Relaxed crystal structures

FeRe2O8 (C2/m), relaxed in r2SCAN:
{"group": "C2/m", "cell": {"a": 9.894, "b": 5.678, "c": 6.291, "beta": 90.06}, "sites": [["Fe", "2a", 0, 0, 0], ["Re", "4i", 0.3376, 0, 0.7197], ["O", "4i", 0.1797, 0, 0.8396], ["O", "4i", 0.3206, 0, 0.4491], ["O", "8j", 0.0734, 0.2512, 0.2004]]}

FeRe2O8 (C2/m), relaxed in r2SCANh:
{"group": "C2/m", "cell": {"a": 9.943, "b": 5.687, "c": 6.342, "beta": 90.05}, "sites": [["Fe", "2a", 0, 0, 0], ["Re", "4i", 0.3365, 0, 0.7201], ["O", "4i", 0.1779, 0, 0.8302], ["O", "4i", 0.3247, 0, 0.4523], ["O", "8j", 0.0772, 0.2527, 0.1972]]}

Ba4NiRe2O12 (R3m), relaxed in r2SCAN:
{"group": "R3m", "cell": {"a": 5.761, "c": 28.125}, "sites": [["Ba", "3a", 0, 0, 0], ["Ba", "3a", 0, 0, 0.1603], ["Ba", "3a", 0, 0, 0.412], ["Ba", "3a", 0, 0, 0.5735], ["Ni", "3a", 0, 0, 0.6974], ["Re", "3a", 0, 0, 0.2865], ["Re", "3a", 0, 0, 0.7939], ["O", "9b", 0.1501, 0.8499, 0.7489], ["O", "9b", 0.157, 0.843, 0.3276], ["O", "9b", 0.1759, 0.8241, 0.4927], ["O", "9b", 0.1813, 0.8187, 0.9175]]}

CrRe2O8 (P-3m1), relaxed in r2SCAN:
{"group": "P-3m1", "cell": {"a": 5.597, "c": 6.196}, "sites": [["Cr", "1a", 0, 0, 0], ["Re", "2d", "1/3", "2/3", 0.2771], ["O", "2d", "1/3", "2/3", 0.5542], ["O", "6i", 0.1641, 0.8359, 0.1785]]}

Sr4NiRe2O12 (R-3m), relaxed in r2SCAN:
{"group": "R-3m", "cell": {"a": 5.517, "c": 26.756}, "sites": [["Sr", "6c", 0, 0, 0.132], ["Sr", "6c", 0, 0, 0.2919], ["Ni", "3a", 0, 0, 0], ["Re", "6c", 0, 0, 0.4203], ["O", "18h", 0.1599, 0.8401, 0.6234], ["O", "18h", 0.1624, 0.8376, 0.4562]]}

Ba4MnRe2O12 (R-3m), relaxed in r2SCAN:
{"group": "R-3m", "cell": {"a": 5.748, "c": 27.847}, "sites": [["Ba", "6c", 0, 0, 0.131], ["Ba", "6c", 0, 0, 0.2918], ["Mn", "3a", 0, 0, 0], ["Re", "6c", 0, 0, 0.4202], ["O", "18h", 0.1551, 0.8449, 0.6224], ["O", "18h", 0.1563, 0.8437, 0.4545]]}

NaCaFeReO6 (P21), relaxed in r2SCAN:
{"group": "P2_1", "cell": {"a": 5.356, "b": 5.442, "c": 9.352, "beta": 125.08}, "sites": [["Ca", "2a", 0.2386, 0.045, 0.4985], ["Na", "2a", 0.7534, 0.9667, -0.0008], ["Fe", "2a", 0.0027, 0.0025, 0.7535], ["Re", "2a", 0.4884, -0.0005, 0.2432], ["O", "2a", 0.1795, 0.1961, 0.2186], ["O", "2a", 0.8228, 0.7942, 0.2936], ["O", "2a", 0.27, 0.712, 0.2168], ["O", "2a", 0.7441, 0.2781, 0.2947], ["O", "2a", 0.3282, 0.0157, 0.0086], ["O", "2a", 0.6663, 0.9807, 0.4938]]}
